Relaxed structures from a DFT study of these cases:
- Sn in place of one Pt atom 1.0 Å below the Si-terminated PtSi(011) surface; axes b < a < c
- Sn in place of one Pt atom 4.0 Å below the Si-terminated PtSi(011) surface; axes b < a < c

They can include metastable forms, forms that only their symmetry keeps from distorting, and reference structures, such as a clean host or a free molecule. Many lattices were held, and may come from another functional. Learned potentials proposed many of the starting structures, and made any amorphous part.

A slab (31 Pt, 32 Si and 1 Sn atoms), relaxed in rev-vdW-DF2 with the first 20 atoms held:
64
Lattice="8.9815 0 0 -1.863 8.7861 0 0 0 24.9" pbc="T T F"
Si 0.197 2.176 5.5
Si 5.962 3.749 5.5
Si 3.756 6.569 5.5
Si 0.54 8.143 5.5
Pt 2.426 1.629 6.359
Pt 6.959 1.682 6.359
Pt 5.985 6.022 6.359
Pt 1.537 6.075 6.359
Pt -0.69 4.241 6.709
Pt 3.758 4.189 6.709
Pt -1.664 8.582 6.709
Pt 2.869 8.634 6.709
Si 4.755 2.121 7.567
Si 1.539 3.695 7.567
Si -0.667 6.514 7.567
Si 5.098 8.088 7.567
Si 1.659 0.991 8.597
Si 7.425 2.565 8.597
Si 5.218 5.384 8.597
Si 2.002 6.958 8.597
Pt 3.855 0.478 9.501
Pt 8.396 0.526 9.523
Pt 2.987 4.912 9.541
Pt 7.413 4.873 9.501
Pt 5.213 3.029 9.837
Pt 0.724 3.076 9.769
Pt -0.22 7.428 9.787
Pt 4.29 7.487 9.784
Si 2.969 2.555 10.636
Si 0.752 5.347 10.639
Si 6.53 6.969 10.641
Si 6.186 0.957 10.737
Si -0.166 1.425 11.745
Si 6.589 4.24 11.722
Si 1.185 8.646 11.718
Si 3.424 5.826 11.755
Pt -0.161 3.736 12.5
Pt 4.428 3.737 12.649
Pt 3.388 8.147 12.555
Pt -1.017 8.15 12.561
Pt 2.137 1.925 12.823
Pt 1.208 6.278 12.847
Pt 5.692 6.361 12.801
Pt 6.704 1.832 13.055
Si 4.408 1.456 13.735
Si 2.108 4.17 13.704
Si -1.044 5.841 13.692
Si 5.754 8.547 13.981
Si 7.894 3.164 14.823
Si 1.005 0.353 14.919
Si 4.723 4.639 14.94
Si 2.437 7.526 14.858
Pt 1.141 2.651 15.577
Pt 0.199 7.013 15.586
Pt 4.671 7.045 15.581
Pt 3.364 0.871 15.762
Pt 5.756 2.515 15.792
Pt 2.458 5.164 15.815
Pt 6.946 5.257 15.773
Si 6.791 7.774 16.478
Si 5.576 0.243 16.724
Si 3.431 3.11 16.814
Si 0.182 4.762 16.76
Sn 8.195 1.762 17.478

A slab (31 Pt, 32 Si and 1 Sn atoms), relaxed in rev-vdW-DF2 with the first 20 atoms held:
64
Lattice="8.9815 0 0 -1.863 8.7861 0 0 0 24.9" pbc="T T F"
Si 0.197 2.176 5.5
Si 5.962 3.749 5.5
Si 3.756 6.569 5.5
Si 0.54 8.143 5.5
Pt 2.426 1.629 6.359
Pt 6.959 1.682 6.359
Pt 5.985 6.022 6.359
Pt 1.537 6.075 6.359
Pt -0.69 4.241 6.709
Pt 3.758 4.189 6.709
Pt -1.664 8.582 6.709
Pt 2.869 8.634 6.709
Si 4.755 2.121 7.567
Si 1.539 3.695 7.567
Si -0.667 6.514 7.567
Si 5.098 8.088 7.567
Si 1.659 0.991 8.597
Si 7.425 2.565 8.597
Si 5.218 5.384 8.597
Si 2.002 6.958 8.597
Pt 2.944 4.891 9.433
Pt 8.383 0.515 9.491
Pt 7.436 4.849 9.492
Pt 3.866 0.442 9.566
Pt 5.169 3.048 9.793
Pt -0.231 7.438 9.79
Pt 0.733 3.065 9.851
Pt 4.291 7.417 9.871
Si 6.159 0.933 10.612
Si 0.729 5.347 10.635
Si 2.973 2.553 10.689
Si 6.569 6.958 10.666
Si 3.301 5.803 11.649
Si -0.113 1.466 11.72
Si 6.654 4.141 11.667
Si 1.242 8.646 11.8
Pt -0.14 3.694 12.749
Pt 4.372 3.837 12.674
Pt -1.028 8.225 12.682
Pt 6.567 1.92 12.763
Pt 1.213 6.309 12.799
Pt 3.467 8.079 12.757
Pt 2.222 1.925 12.906
Sn 5.668 6.251 13.148
Si 7.622 0.027 13.793
Si 4.434 1.476 13.837
Si 2.126 4.195 13.82
Si -0.84 5.844 13.947
Si 1.267 0.285 15.007
Si 8.024 3.113 15.044
Si 2.627 7.491 15.036
Si 4.761 4.607 15.298
Pt 5.784 2.513 15.716
Pt 1.32 2.615 15.715
Pt 0.353 6.959 15.771
Pt 3.514 0.803 15.932
Pt 4.87 6.989 15.89
Pt 7.992 0.773 15.961
Pt 2.521 5.185 15.954
Pt 7.08 5.196 16.014
Si 5.733 0.28 16.907
Si 0.326 4.64 16.95
Si 7.142 7.506 16.943
Si 3.466 3.033 16.986

A slab (31 Pt, 32 Si and 1 Sn atoms), relaxed in rev-vdW-DF2 with the first 20 atoms held:
64
Lattice="8.9815 0 0 -1.863 8.7861 0 0 0 24.9" pbc="T T F"
Si 0.197 2.176 5.5
Si 5.962 3.749 5.5
Si 3.756 6.569 5.5
Si 0.54 8.143 5.5
Pt 2.426 1.629 6.359
Pt 6.959 1.682 6.359
Pt 5.985 6.022 6.359
Pt 1.537 6.075 6.359
Pt -0.69 4.241 6.709
Pt 3.758 4.189 6.709
Pt -1.664 8.582 6.709
Pt 2.869 8.634 6.709
Si 4.755 2.121 7.567
Si 1.539 3.695 7.567
Si -0.667 6.514 7.567
Si 5.098 8.088 7.567
Si 1.659 0.991 8.597
Si 7.425 2.565 8.597
Si 5.218 5.384 8.597
Si 2.002 6.958 8.597
Pt 7.445 4.828 9.443
Pt 2.932 4.919 9.404
Pt 8.368 0.53 9.464
Pt 3.872 0.416 9.58
Pt 0.737 3.064 9.839
Pt 5.173 3.053 9.75
Pt -0.285 7.422 9.773
Pt 4.362 7.418 9.971
Si 6.162 0.96 10.614
Si 0.722 5.353 10.601
Si 2.967 2.525 10.663
Si 6.557 6.862 10.874
Si 3.322 5.875 11.631
Si -0.152 1.537 11.688
Si 6.535 4.466 11.719
Si 1.261 8.643 11.819
Pt 4.277 3.797 12.433
Pt -1.126 8.198 12.554
Pt 6.579 1.989 12.735
Pt -0.207 3.796 12.663
Pt 1.156 6.321 12.748
Pt 2.172 1.896 12.93
Pt 3.509 8.028 12.866
Si 5.714 8.707 13.626
Si 4.463 1.611 13.826
Si 2.109 4.233 13.753
Si -1.078 5.99 13.763
Sn 5.086 5.752 14.082
Si 1.258 0.4 14.858
Si 8.002 3.226 14.948
Si 2.714 7.626 15.145
Pt 5.797 2.683 15.647
Pt 0.346 7.078 15.576
Pt 1.302 2.745 15.677
Pt 8.006 0.82 15.773
Pt 2.604 5.321 15.841
Pt 3.498 0.916 15.901
Pt 7.107 5.331 16.055
Pt 4.866 7.13 16.451
Si 0.394 4.8 16.767
Si 5.757 0.551 16.884
Si 4.859 4.695 16.852
Si 7.291 7.731 16.936
Si 3.296 2.978 17.138
